Relaxed point defects in Dy2Ti2O7 (Fd-3m)

Each is one defect in a periodic cell, named by the atoms that it adds and removes. Nearby atoms may have rearranged, and its site needn't be the most stable one. Unless it was free, the lattice is the bulk crystal's, which may come from another functional.

O in place of one Dy atom (Dy15O57Ti16, charge -2, atomic moments summing to 0.8 μB), loosely relaxed in r2SCAN:
88
Lattice="0 10.085 0 -10.085 0 0 0 0 10.085" pbc="T T T"
Ti -5.061 5.028 0.028
Dy -5.132 0.032 0.076
Dy -10.052 4.951 0.077
O -6.313 3.777 0.6
O -1.269 8.816 0.808
O -6.849 1.207 1.194
O -0.843 1.236 1.237
O -8.881 3.236 1.195
O -1.62 6.286 1.214
O -3.799 8.466 1.218
O -8.849 9.246 1.235
O -3.808 1.303 1.297
O -3.791 4.255 1.307
O -8.783 6.279 1.297
O -5.829 6.296 1.309
O -1.263 3.759 1.645
O -6.326 8.823 1.646
Ti -0.026 2.498 2.481
Ti -2.469 5.072 2.52
Ti -5.011 7.617 2.524
Dy -0.03 7.587 2.466
Ti -7.583 10.061 2.48
Dy -2.503 10.057 2.468
Dy -4.758 2.693 2.721
Dy -7.391 5.329 2.72
O -3.669 6.416 3.105
O -8.82 1.266 3.27
O -6.499 3.59 3.4
O -6.323 0.722 3.76
O -1.241 1.628 3.765
O -9.367 3.763 3.761
O -3.052 3.754 3.766
O -1.22 5.873 3.786
O -6.332 7.035 3.767
O -8.458 8.845 3.763
O -1.299 8.787 3.777
O -4.21 8.864 3.793
O -3.778 1.308 4.268
O -8.778 6.308 4.266
Dy -7.605 2.481 4.807
Dy -2.646 7.422 4.91
Ti -5.058 0.072 5.038
Ti -10.012 5.026 5.037
Ti -2.427 2.501 5.078
Ti -7.588 7.66 5.076
Dy -0.038 10.051 5.052
O -5.936 4.153 5.696
O -1.184 3.768 5.881
O -6.322 8.904 5.879
O -8.81 1.278 6.234
O -1.615 1.197 6.3
O -5.874 1.386 6.269
O -8.703 4.218 6.269
O -0.709 6.262 6.306
O -8.892 8.472 6.298
O -3.834 9.388 6.318
O -3.743 6.347 6.356
O -3.588 3.065 6.474
O -7.023 6.501 6.475
O -1.326 8.765 6.724
O -6.126 3.963 7
Dy -7.561 0.049 7.538
Dy -10.042 2.527 7.538
Dy -2.62 4.953 7.493
Dy -5.139 7.474 7.485
Ti -0.089 7.564 7.53
Ti -2.523 10.002 7.535
Ti -4.884 2.37 7.643
Ti -7.717 5.207 7.645
O -3.769 1.174 8.511
O -8.919 6.318 8.508
O -1.274 0.8 8.813
O -6.31 1.678 8.793
O -8.41 3.777 8.793
O -1.25 3.782 8.814
O -1.319 6.816 8.771
O -9.29 8.813 8.812
O -6.306 8.84 8.813
O -3.272 8.773 8.778
O -4.196 3.751 8.857
O -6.339 5.895 8.858
O -8.844 1.243 9.209
O -3.803 6.284 9.311
Ti -2.552 7.535 10.05
Ti -0.015 10.07 10.02
Ti -7.571 2.516 10.076
Dy -2.491 2.493 10.08
Dy -7.595 7.596 10.078

O in place of one Ti atom (Dy16O57Ti15, charge +2, atomic moments summing to 1.7 μB), loosely relaxed in r2SCAN:
88
Lattice="0 10.085 0 -10.085 0 0 0 0 10.085" pbc="T T T"
Dy -2.489 2.535 0.073
Ti -7.503 2.581 0.057
O -6.306 3.79 0.815
O -8.753 9.401 0.908
O -1.29 8.572 1.072
O -8.836 3.304 1.238
O -3.879 8.376 1.215
O -6.738 1.271 1.266
O -3.82 1.25 1.263
O -3.787 4.256 1.276
O -8.82 6.343 1.288
O -5.846 6.279 1.26
O -1.732 6.354 1.268
O -1.042 1.236 1.459
O -1.241 3.848 1.697
O -6.406 8.796 1.74
Ti -10.057 2.572 2.506
Dy -7.544 5.066 2.523
Ti -5.092 7.568 2.501
Dy -2.629 9.925 2.473
Ti -7.462 0.098 2.627
Dy -4.986 2.525 2.57
Ti -2.556 5.053 2.568
Dy -0.023 7.451 2.685
O -8.823 1.282 3.309
O -3.797 6.32 3.329
O -1.257 1.761 3.724
O -8.426 8.818 3.683
O -6.29 0.831 3.789
O -9.281 3.793 3.779
O -6.311 3.784 3.777
O -3.338 3.788 3.784
O -1.266 5.843 3.799
O -6.339 6.734 3.776
O -4.27 8.812 3.782
O -1.296 8.828 3.843
O -3.782 1.253 4.239
O -8.835 6.287 4.294
Dy -0.005 0.054 4.984
Ti -2.561 2.504 5.049
Ti -0.013 4.975 5.041
Dy -5.093 5.094 5.036
Ti -7.592 7.561 5.04
Dy -7.571 2.585 5.1
Dy -2.572 7.601 5.082
Ti -4.95 10.041 5.116
O -6.304 8.825 5.807
O -1.271 3.77 5.862
O -1.705 1.239 6.239
O -8.831 1.276 6.303
O -5.863 1.265 6.279
O -3.787 3.31 6.299
O -8.835 4.268 6.304
O -6.773 6.324 6.312
O -3.796 6.284 6.307
O -0.853 6.308 6.293
O -8.826 8.386 6.325
O -3.781 9.245 6.32
O -6.319 3.799 6.739
O -1.251 8.851 6.831
Dy -7.466 10.067 7.421
Dy -2.582 4.956 7.534
Ti -0.101 7.496 7.46
Dy -5.033 7.566 7.543
Ti -5.072 2.503 7.558
Dy -0.054 2.484 7.599
Ti -7.582 5.041 7.568
Ti -2.414 0.12 7.686
O -3.879 1.224 8.34
O -8.819 6.357 8.382
O -1.343 1.054 8.822
O -6.352 1.748 8.806
O -8.393 3.713 8.811
O -4.237 3.773 8.821
O -1.27 3.835 8.839
O -6.299 5.814 8.826
O -1.26 6.793 8.828
O -6.284 8.815 8.8
O -3.262 8.867 8.843
O -9.104 8.895 8.883
O -8.741 1.113 9.224
O -3.795 6.304 9.258
O -9.435 9.843 9.892
Ti -2.581 7.578 10.009
Dy -5.104 0.064 10.06
Ti -4.993 5.019 10.067
Dy -0.029 5.135 10.053
Dy -7.423 7.43 10.071

O in place of one Ti atom (Dy16O57Ti15, charge -2), loosely relaxed in r2SCAN:
88
Lattice="0 10.085 0 -10.085 0 0 0 0 10.085" pbc="T T T"
Dy -7.571 7.556 0.012
Ti -5.108 4.99 0.066
O -0.543 10.079 0.522
O -6.277 3.753 0.85
O -1.217 8.928 1.079
O -1.077 1.148 1.213
O -3.708 4.361 1.161
O -6.833 1.221 1.252
O -3.835 1.279 1.267
O -8.816 3.292 1.259
O -8.803 6.215 1.274
O -5.85 6.297 1.275
O -1.644 6.369 1.259
O -3.706 8.342 1.301
O -8.643 8.883 1.388
O -1.256 3.711 1.639
O -6.14 8.878 1.719
Ti -7.633 9.961 2.424
Dy -5.239 2.322 2.535
Dy -7.558 4.981 2.506
Ti -2.465 5.04 2.47
Ti -5.005 7.586 2.536
Ti -10.015 2.566 2.571
Dy -10.03 7.543 2.558
Dy -2.624 10.078 2.622
O -8.946 1.125 3.161
O -3.724 6.295 3.294
O -1.307 1.748 3.697
O -3.315 3.782 3.71
O -1.177 5.719 3.72
O -6.364 0.787 3.813
O -9.224 3.701 3.808
O -6.278 3.766 3.803
O -6.262 6.745 3.791
O -4.23 8.811 3.84
O -1.271 8.802 3.838
O -8.37 8.824 3.861
O -3.848 1.266 4.224
O -8.795 6.254 4.234
Dy -4.867 5.054 4.841
Dy -10.036 0.036 4.96
Ti -2.543 2.499 4.997
Ti -7.587 7.531 5.038
Ti -0.064 5.096 5.122
Ti -5.1 10.076 5.108
Dy -7.484 2.6 5.196
Dy -2.52 7.753 5.251
O -1.282 3.777 5.849
O -6.315 8.797 5.856
O -1.753 1.185 6.116
O -8.824 1.272 6.262
O -5.856 1.278 6.313
O -3.799 3.35 6.258
O -8.822 4.248 6.3
O -6.796 6.308 6.332
O -3.808 6.312 6.264
O -0.856 6.324 6.285
O -8.847 8.361 6.278
O -3.815 9.278 6.365
O -6.347 3.755 6.804
O -1.245 8.862 6.832
Dy -2.549 5.038 7.52
Dy -5.196 7.472 7.482
Ti -2.415 0.13 7.628
Ti -5.047 2.543 7.589
Dy -10.055 2.553 7.599
Ti -7.591 5.042 7.599
Dy -7.645 10.076 7.643
Ti -9.996 7.707 7.694
O -3.859 1.253 8.361
O -8.849 6.267 8.392
O -1.379 1.215 8.625
O -4.229 3.825 8.783
O -1.28 3.876 8.8
O -6.299 5.831 8.818
O -1.241 6.798 8.835
O -9.059 8.758 8.796
O -6.256 8.809 8.818
O -6.269 1.723 8.854
O -8.402 3.817 8.852
O -3.15 8.963 8.946
O -8.783 1.324 9.064
O -3.809 6.385 9.216
Ti -7.687 2.382 10.005
Dy -2.547 2.544 10.036
Ti -2.572 7.522 10.01
Dy -4.953 10.051 10.023
Dy -0.022 5.079 10.067

O in place of one Ti atom (Dy16O57Ti15, charge -4), loosely relaxed in r2SCAN:
88
Lattice="0 10.085 0 -10.085 0 0 0 0 10.085" pbc="T T T"
Ti -5.063 4.952 0.117
Dy -2.392 2.562 0.228
O -1.422 9.133 0.194
O -6.327 3.713 0.78
O -2.154 5.932 0.889
O -1.162 8.07 1.148
O -3.796 8.337 1.146
O -6.751 1.192 1.197
O -3.78 1.165 1.249
O -8.762 3.171 1.323
O -8.813 6.235 1.288
O -3.836 4.03 1.358
O -8.756 9.084 1.39
O -1.001 1.311 1.494
O -5.706 6.153 1.453
O -6.256 8.755 1.634
O -1.152 3.832 1.729
Dy -2.393 9.799 2.205
Dy -7.602 4.798 2.38
Ti -7.623 10.053 2.448
Ti -10.078 2.441 2.519
Ti -2.466 5.07 2.475
Ti -5.026 7.627 2.524
Dy -5.041 2.385 2.566
Dy -9.699 7.6 2.81
O -3.639 6.367 3.342
O -8.799 1.215 3.367
O -1.094 5.89 3.592
O -6.186 0.69 3.665
O -4.101 8.897 3.666
O -9.193 3.807 3.803
O -6.256 3.778 3.795
O -3.299 3.856 3.803
O -8.167 8.818 3.846
O -1.136 8.902 3.794
O -6.089 6.896 3.943
O -1.135 1.923 3.985
O -3.762 1.376 4.293
O -8.615 6.264 4.289
Dy -4.891 5.133 4.864
Ti -4.97 0.074 4.994
Dy -2.45 7.658 5.04
Dy -0.09 0.199 5.096
Ti -2.496 2.632 5.074
Ti -10.061 5.101 5.076
Dy -7.619 2.723 5.174
Ti -7.45 7.581 5.152
O -1.343 3.977 5.892
O -6.236 8.903 5.9
O -0.651 6.531 6.089
O -5.862 1.371 6.18
O -3.723 6.344 6.24
O -8.802 8.474 6.247
O -3.705 9.261 6.185
O -8.835 1.357 6.322
O -1.724 1.357 6.331
O -3.852 3.422 6.313
O -8.865 4.276 6.343
O -6.734 6.374 6.464
O -6.402 3.806 6.844
O -1.215 8.973 6.8
Dy -4.968 7.712 7.446
Ti -5.096 2.522 7.541
Dy -7.633 0.004 7.564
Dy -2.742 4.982 7.648
Ti -10.027 7.746 7.578
Ti -2.451 0.13 7.686
Dy -0.022 2.523 7.712
Ti -7.578 5.082 7.71
O -3.953 1.185 8.222
O -8.92 6.312 8.38
O -1.327 6.77 8.673
O -9.07 8.785 8.734
O -3.446 8.847 8.71
O -1.454 1.11 8.828
O -6.33 1.686 8.787
O -6.316 8.798 8.791
O -4.249 3.749 8.857
O -8.488 3.833 8.904
O -1.32 3.855 8.865
O -6.457 5.747 9.04
O -8.818 1.31 9.086
O -3.944 6.331 9.114
Ti -2.596 7.545 9.932
Dy -5.079 0.011 10.01
Ti -7.703 2.379 10.002
Dy -0.149 5.26 10.002
Dy -7.689 7.659 10.063

O in place of one Ti atom (Dy16O57Ti15, charge -6), loosely relaxed in r2SCAN:
88
Lattice="0 10.085 0 -10.085 0 0 0 0 10.085" pbc="T T T"
Dy -2.482 2.475 -0.001
Ti -5.07 5.014 0.007
Dy -7.619 7.606 0.013
Ti -7.756 2.327 0.074
Ti -2.442 7.645 0.055
O -6.335 3.748 0.823
O -1.358 8.737 1.016
O -6.498 1.201 1.2
O -3.804 1.237 1.239
O -8.881 3.588 1.201
O -3.804 4.213 1.247
O -1.739 6.234 1.212
O -8.853 6.277 1.238
O -5.878 6.279 1.247
O -3.861 8.335 1.206
O -8.816 1.268 1.27
O -1.183 1.362 1.35
O -8.733 8.9 1.357
O -1.248 3.808 1.705
O -6.282 8.835 1.705
Ti -7.758 0.07 2.328
Ti -10.013 2.329 2.328
Dy -2.468 0.026 2.486
Dy -5.097 2.465 2.467
Dy -7.615 4.993 2.462
Ti -2.493 4.999 2.498
Dy -10.081 7.606 2.474
Ti -5.086 7.591 2.494
O -3.796 6.29 3.321
O -8.875 1.21 3.589
O -6.332 0.823 3.747
O -9.265 3.754 3.75
O -1.25 1.69 3.799
O -6.32 3.767 3.763
O -3.344 3.765 3.766
O -1.278 5.821 3.765
O -6.32 6.734 3.768
O -8.387 8.838 3.805
O -4.267 8.809 3.763
O -1.281 8.804 3.819
O -3.801 1.247 4.213
O -8.839 6.284 4.214
Ti -5.074 -0.001 5.013
Dy -7.605 2.466 4.997
Ti -2.5 2.493 5.003
Ti -10.081 5.009 5.006
Dy -5.066 5.041 4.993
Ti -7.594 7.591 4.999
Dy -2.523 7.574 5.077
Dy -0.011 10.073 5.054
O -1.273 3.761 5.813
O -6.326 8.812 5.816
O -1.735 1.209 6.232
O -8.879 8.339 6.229
O -8.843 1.243 6.28
O -5.872 1.25 6.28
O -3.78 3.314 6.299
O -8.836 4.216 6.281
O -6.756 6.301 6.298
O -3.808 6.274 6.276
O -0.86 6.273 6.28
O -3.81 9.234 6.276
O -6.317 3.767 6.739
O -1.266 8.818 6.791
Dy -2.518 5.052 7.545
Dy -7.603 0.026 7.611
Ti -2.444 0.053 7.644
Dy -10.081 2.474 7.608
Ti -5.088 2.497 7.592
Ti -7.591 4.993 7.593
Dy -5.052 7.531 7.561
Ti -10.03 7.643 7.645
O -3.852 1.21 8.348
O -8.875 6.233 8.346
O -1.352 1.006 8.734
O -9.074 8.738 8.731
O -6.283 1.692 8.831
O -8.385 3.805 8.835
O -4.273 3.76 8.811
O -1.285 3.818 8.801
O -6.323 5.824 8.807
O -1.261 6.798 8.827
O -6.274 8.799 8.804
O -3.284 8.824 8.827
O -8.733 1.36 8.906
O -3.81 6.274 9.229
Dy -0.028 5.055 10.071
Dy -5.025 10.057 10.068

O in place of one Ti atom (Dy16O57Ti15, charge +1, atomic moments summing to 0.8 μB), loosely relaxed in r2SCAN:
88
Lattice="0 10.085 0 -10.085 0 0 0 0 10.085" pbc="T T T"
Dy -5.169 0.087 0.06
Ti -7.477 2.646 0.069
Ti -2.38 7.692 0.135
O -6.322 3.84 0.811
O -8.657 9.38 0.864
O -1.28 8.77 1.098
O -5.849 6.314 1.227
O -3.853 8.384 1.248
O -6.725 1.318 1.308
O -3.821 1.274 1.279
O -1.068 1.403 1.281
O -8.834 3.344 1.276
O -3.817 4.236 1.283
O -1.703 6.228 1.279
O -8.83 6.344 1.261
O -1.29 3.737 1.745
O -6.376 8.83 1.736
Ti -10.065 2.527 2.523
Dy -7.571 5.075 2.518
Ti -5.076 7.584 2.482
Dy -2.511 10.062 2.494
Ti -7.469 0.099 2.621
Dy -4.988 2.558 2.593
Ti -2.599 5.026 2.552
Dy -0.113 7.462 2.591
O -8.865 1.231 3.275
O -3.827 6.304 3.329
O -8.437 8.799 3.653
O -6.328 0.84 3.82
O -1.255 1.713 3.793
O -9.299 3.765 3.793
O -6.34 3.795 3.784
O -3.339 3.769 3.796
O -1.304 5.838 3.818
O -6.353 6.741 3.753
O -4.254 8.807 3.793
O -1.301 8.815 3.863
O -3.806 1.251 4.23
O -8.878 6.284 4.254
Ti -2.535 2.462 5.032
Ti -0.03 4.989 5.027
Dy -5.177 5.147 5.05
Ti -7.629 7.578 4.993
Dy -2.618 7.573 5.036
Dy -0.043 0.018 5.054
Dy -7.563 2.575 5.119
Ti -4.963 10.013 5.105
O -6.336 8.826 5.741
O -1.269 3.747 5.866
O -1.727 1.206 6.247
O -6.862 6.273 6.25
O -5.852 1.246 6.298
O -8.821 1.26 6.313
O -3.785 3.278 6.323
O -8.844 4.257 6.304
O -3.827 6.282 6.315
O -0.879 6.264 6.337
O -8.834 8.372 6.319
O -3.796 9.243 6.341
O -6.325 3.777 6.735
O -1.267 8.821 6.804
Dy -7.432 10.017 7.385
Dy -2.603 4.89 7.466
Ti -7.583 5.069 7.53
Ti -0.126 7.484 7.483
Ti -5.074 2.497 7.556
Dy -0.041 2.502 7.578
Ti -2.43 0.083 7.702
Dy -4.802 7.606 7.733
O -3.872 1.219 8.394
O -8.799 6.329 8.384
O -1.322 1.044 8.752
O -6.36 1.749 8.832
O -8.425 3.68 8.816
O -4.255 3.779 8.81
O -1.279 3.845 8.822
O -6.255 5.831 8.787
O -6.247 8.816 8.804
O -9.081 8.907 8.8
O -1.167 6.883 8.917
O -3.222 8.835 8.877
O -8.729 1.026 9.273
O -3.715 6.302 9.286
O -9.382 9.885 9.839
Dy -2.57 2.488 10.004
Ti -4.933 5.104 10.032
Dy -7.45 7.418 10.017
Dy -0.035 5.089 10.071

O in place of one Ti atom (Dy16O57Ti15, charge -1, atomic moments summing to 0.9 μB), loosely relaxed in r2SCAN:
88
Lattice="0 10.085 0 -10.085 0 0 0 0 10.085" pbc="T T T"
Dy -7.583 7.6 0.032
Ti -5.125 4.977 0.053
O -0.541 10.083 0.538
O -6.268 3.748 0.853
O -1.236 8.998 0.992
O -0.993 1.085 1.234
O -6.823 1.207 1.243
O -3.706 4.369 1.156
O -3.799 1.278 1.266
O -8.811 3.293 1.272
O -8.796 6.224 1.272
O -5.837 6.284 1.277
O -1.637 6.385 1.256
O -3.691 8.352 1.296
O -8.709 8.944 1.395
O -1.258 3.694 1.632
O -6.177 8.844 1.699
Ti -7.629 9.973 2.436
Dy -5.24 2.322 2.529
Dy -7.512 5.002 2.491
Ti -2.46 5.043 2.465
Ti -5.001 7.573 2.528
Ti -9.986 2.623 2.611
Dy -10.004 7.479 2.621
Dy -2.693 10.079 2.69
O -8.922 1.16 3.179
O -3.718 6.295 3.29
O -1.299 1.731 3.691
O -3.302 3.782 3.709
O -1.166 5.712 3.711
O -6.349 0.776 3.802
O -9.204 3.728 3.818
O -6.272 3.761 3.799
O -6.258 6.745 3.792
O -4.241 8.809 3.832
O -1.267 8.803 3.799
O -8.361 8.828 3.865
O -3.836 1.268 4.236
O -8.797 6.276 4.23
Dy -4.864 5.044 4.844
Dy -10.026 0.037 4.954
Ti -2.531 2.513 4.994
Ti -0.05 5.106 5.135
Ti -7.572 7.538 5.051
Ti -5.105 10.081 5.111
Dy -7.49 2.613 5.201
Dy -2.52 7.756 5.245
O -1.283 3.793 5.832
O -6.309 8.8 5.866
O -1.714 1.234 6.171
O -8.821 1.268 6.258
O -5.866 1.279 6.307
O -3.796 3.346 6.254
O -8.835 4.243 6.312
O -6.806 6.308 6.336
O -3.807 6.317 6.263
O -0.859 6.331 6.272
O -8.847 8.36 6.282
O -3.804 9.299 6.345
O -6.343 3.765 6.808
O -1.242 8.873 6.82
Dy -2.519 5.038 7.493
Dy -5.204 7.466 7.492
Ti -2.427 0.115 7.626
Ti -5.055 2.541 7.574
Dy -0.011 2.492 7.596
Ti -7.604 5.04 7.61
Dy -7.645 10.076 7.636
Ti -9.999 7.704 7.685
O -3.861 1.253 8.354
O -8.868 6.264 8.386
O -1.385 1.138 8.705
O -4.224 3.807 8.789
O -1.275 3.859 8.791
O -6.313 5.834 8.83
O -1.264 6.791 8.822
O -9.08 8.762 8.802
O -6.257 8.814 8.819
O -6.274 1.726 8.853
O -8.399 3.816 8.866
O -3.181 8.922 8.918
O -8.792 1.317 9.08
O -3.82 6.356 9.196
Ti -7.684 2.381 10.002
Dy -2.614 2.606 10.009
Ti -2.616 7.463 9.98
Dy -4.953 10.053 10.016
Dy 0 5.066 10.056

O in place of one Ti atom (Dy16O57Ti15, charge -3, atomic moments summing to 0.9 μB), loosely relaxed in r2SCAN:
88
Lattice="0 10.085 0 -10.085 0 0 0 0 10.085" pbc="T T T"
Dy -2.48 2.511 0.006
Dy -7.569 7.576 0.034
Ti -5.117 4.957 0.077
O -1.542 9.195 0.17
O -6.311 3.748 0.847
O -6.806 1.236 1.245
O -3.749 4.292 1.242
O -1.74 6.391 1.201
O -3.695 8.358 1.219
O -3.837 1.279 1.261
O -1.063 1.423 1.342
O -8.824 3.267 1.253
O -8.813 6.24 1.297
O -5.788 6.303 1.268
O -0.972 8.947 1.337
O -8.668 9 1.377
O -1.194 3.923 1.695
O -6.177 8.868 1.696
Ti -0.049 2.457 2.431
Ti -7.638 10.032 2.447
Dy -5.174 2.408 2.522
Dy -7.671 4.851 2.48
Ti -2.461 5.113 2.489
Ti -4.982 7.627 2.499
Dy -2.49 0.121 2.582
Dy -9.882 7.54 2.715
O -8.883 1.2 3.259
O -3.719 6.354 3.351
O -1.183 5.862 3.749
O -4.211 8.889 3.737
O -6.313 0.824 3.78
O -1.248 1.739 3.832
O -9.246 3.758 3.796
O -6.283 3.795 3.801
O -3.288 3.84 3.769
O -6.222 6.82 3.803
O -1.229 8.845 3.842
O -8.336 8.836 3.872
O -3.796 1.323 4.202
O -8.734 6.266 4.262
Dy -4.968 5.139 4.897
Ti -5.029 0.018 5.039
Dy -10.065 0.072 5.021
Ti -2.534 2.571 5.032
Dy -7.514 2.57 5.143
Ti -10.066 5.039 5.081
Ti -7.5 7.554 5.076
Dy -2.441 7.622 5.121
O -1.263 3.797 5.863
O -6.272 8.832 5.865
O -1.749 1.232 6.208
O -3.75 9.281 6.234
O -8.813 1.283 6.298
O -5.819 1.284 6.281
O -3.784 3.348 6.304
O -8.813 4.244 6.316
O -6.734 6.31 6.332
O -3.769 6.317 6.268
O -0.795 6.329 6.259
O -8.811 8.376 6.29
O -6.331 3.76 6.786
O -1.225 8.86 6.824
Dy -2.554 4.994 7.506
Dy -5.032 7.635 7.484
Ti -2.419 0.1 7.616
Dy -10.064 2.516 7.645
Ti -5.055 2.512 7.589
Ti -7.552 5.04 7.622
Dy -7.657 10.043 7.648
Ti -9.994 7.679 7.657
O -3.848 1.223 8.363
O -8.855 6.252 8.382
O -1.358 1.103 8.686
O -3.42 8.801 8.732
O -6.281 1.698 8.842
O -4.251 3.769 8.825
O -1.273 3.851 8.823
O -1.27 6.746 8.785
O -9.078 8.73 8.802
O -6.288 8.799 8.822
O -8.39 3.804 8.853
O -6.328 5.813 8.863
O -8.795 1.292 9.095
O -3.822 6.275 9.159
Ti -2.652 7.451 9.929
Ti -7.695 2.374 10.003
Dy -4.978 10.04 10.036
Dy -0.076 5.17 10.057

O in place of one Ti atom (Dy16O57Ti15, charge -5, atomic moments summing to 0.9 μB), loosely relaxed in r2SCAN:
88
Lattice="0 10.085 0 -10.085 0 0 0 0 10.085" pbc="T T T"
Ti -7.738 2.344 0.027
Ti -5.067 5.017 0.006
Ti -2.44 7.647 0.051
O -6.335 3.749 0.798
O -1.363 8.73 1.037
O -6.537 1.224 1.222
O -3.805 1.244 1.242
O -8.859 3.546 1.223
O -1.732 6.232 1.216
O -8.844 6.281 1.241
O -3.861 8.346 1.212
O -8.833 1.251 1.262
O -1.157 1.343 1.333
O -3.806 4.223 1.253
O -5.869 6.278 1.254
O -8.752 8.931 1.34
O -1.248 3.791 1.708
O -6.3 8.835 1.707
Ti -7.736 0.034 2.354
Ti -10.054 2.348 2.353
Dy -2.499 0 2.484
Dy -5.093 2.475 2.477
Dy -7.607 4.994 2.475
Ti -2.501 5.002 2.502
Ti -5.083 7.583 2.499
Dy -0.02 7.578 2.478
O -3.797 6.291 3.316
O -8.854 1.232 3.558
O -6.332 0.805 3.748
O -9.288 3.755 3.748
O -1.25 1.695 3.786
O -6.318 3.768 3.767
O -3.346 3.769 3.769
O -1.282 5.829 3.766
O -6.316 6.735 3.77
O -8.383 8.839 3.79
O -4.259 8.804 3.765
O -1.281 8.806 3.816
O -3.806 1.255 4.222
O -8.832 6.28 4.222
Dy -7.598 2.481 5.002
Ti -2.508 2.496 5.006
Dy -5.058 5.039 4.995
Ti 0 5.015 5.013
Ti -7.59 7.581 5.003
Ti -5.069 10.081 5.019
Dy -0.011 10.07 5.049
Dy -2.521 7.578 5.089
O -1.279 3.765 5.82
O -6.322 8.807 5.821
O -1.728 1.215 6.233
O -8.872 8.349 6.232
O -8.838 1.244 6.281
O -5.867 1.258 6.277
O -3.785 3.315 6.297
O -8.828 4.224 6.278
O -6.761 6.299 6.298
O -3.805 6.275 6.277
O -0.852 6.281 6.286
O -3.803 9.241 6.282
O -6.314 3.771 6.737
O -1.266 8.82 6.786
Ti -2.441 0.049 7.647
Ti -5.085 2.503 7.583
Dy -0.013 2.476 7.581
Ti -7.588 4.998 7.584
Dy -2.519 5.057 7.553
Dy -5.044 7.527 7.564
Ti -10.034 7.646 7.649
Dy -7.602 10.082 7.588
O -3.853 1.215 8.351
O -8.871 6.232 8.351
O -1.357 1.029 8.728
O -9.055 8.731 8.728
O -6.296 1.695 8.832
O -8.381 3.791 8.835
O -4.263 3.763 8.805
O -1.28 3.809 8.805
O -6.321 5.831 8.803
O -1.259 6.793 8.828
O -6.27 8.803 8.806
O -3.29 8.827 8.828
O -8.748 1.341 8.923
O -3.805 6.28 9.232
Dy -2.507 2.478 10.069
Dy -0.024 5.053 10.068
Dy -7.611 7.587 10.075
Dy -5.026 10.062 10.067

O in place of one Ti atom (Dy16O57Ti15, charge +3, atomic moments summing to 2.6 μB), loosely relaxed in r2SCAN:
88
Lattice="0 10.085 0 -10.085 0 0 0 0 10.085" pbc="T T T"
O -6.358 3.856 0.767
O -0.275 9.992 0.799
O -1.063 8.888 1.022
O -6.67 1.37 1.207
O -8.884 3.278 1.204
O -3.827 4.23 1.192
O -8.87 6.344 1.217
O -5.849 6.336 1.196
O -1.778 6.283 1.238
O -0.89 0.983 1.31
O -3.761 1.26 1.258
O -3.749 8.385 1.27
O -6.387 8.891 1.614
O -1.318 3.658 1.667
Dy -5.015 2.613 2.444
Ti -7.307 0.275 2.505
Ti -2.577 4.951 2.462
Dy -7.567 5.145 2.524
Ti -5.039 7.538 2.489
O -8.669 8.8 2.545
Ti -10.018 2.654 2.616
Dy -0.282 7.199 2.61
Dy -2.743 10.018 2.665
O -8.803 1.262 3.223
O -3.874 6.234 3.197
O -1.257 1.732 3.728
O -3.384 3.734 3.726
O -6.325 3.818 3.722
O -6.374 6.781 3.726
O -6.209 0.923 3.76
O -9.264 3.836 3.752
O -1.372 5.712 3.816
O -4.312 8.792 3.794
O -1.265 8.785 3.798
O -8.184 8.937 3.806
O -8.904 6.364 4.217
O -3.751 1.196 4.289
Dy -4.991 5.056 4.914
Dy -0.129 0.129 5.034
Ti -2.546 2.489 5
Dy -7.505 2.561 5.075
Ti -7.555 7.4 5.144
Ti -0.094 5.094 5.164
Ti -4.985 10.008 5.154
Dy -2.421 7.665 5.28
O -1.284 3.774 5.842
O -6.314 8.769 5.793
O -8.832 1.276 6.231
O -1.713 1.259 6.24
O -3.789 6.295 6.241
O -8.835 8.382 6.217
O -5.866 1.23 6.287
O -3.804 3.328 6.255
O -8.826 4.252 6.262
O -6.708 6.252 6.281
O -0.846 6.322 6.332
O -3.774 9.245 6.345
O -6.337 3.751 6.725
O -1.214 8.9 6.819
Ti -5.078 2.507 7.495
Dy -2.575 4.946 7.452
Ti -7.605 4.975 7.544
Dy -5.062 7.556 7.487
Dy -7.616 9.987 7.49
Dy -0.01 2.498 7.572
Ti -2.388 0.12 7.702
Ti -9.987 7.721 7.701
O -8.835 6.256 8.306
O -3.857 1.256 8.364
O -1.297 1.07 8.786
O -6.376 1.773 8.794
O -8.411 3.812 8.816
O -4.263 3.79 8.774
O -1.289 3.842 8.774
O -6.312 5.846 8.77
O -9.037 8.749 8.841
O -6.241 8.819 8.763
O -1.212 6.87 8.879
O -3.235 8.883 8.877
O -8.649 1.279 9.041
O -3.799 6.319 9.183
Dy -7.486 7.444 9.945
Dy -2.618 2.567 9.974
Ti -5.103 5.021 10.032
Dy -0.029 5.096 9.978
Ti -2.629 7.474 9.962
Dy -5.007 10.076 10.021
Ti -7.603 2.607 10.069
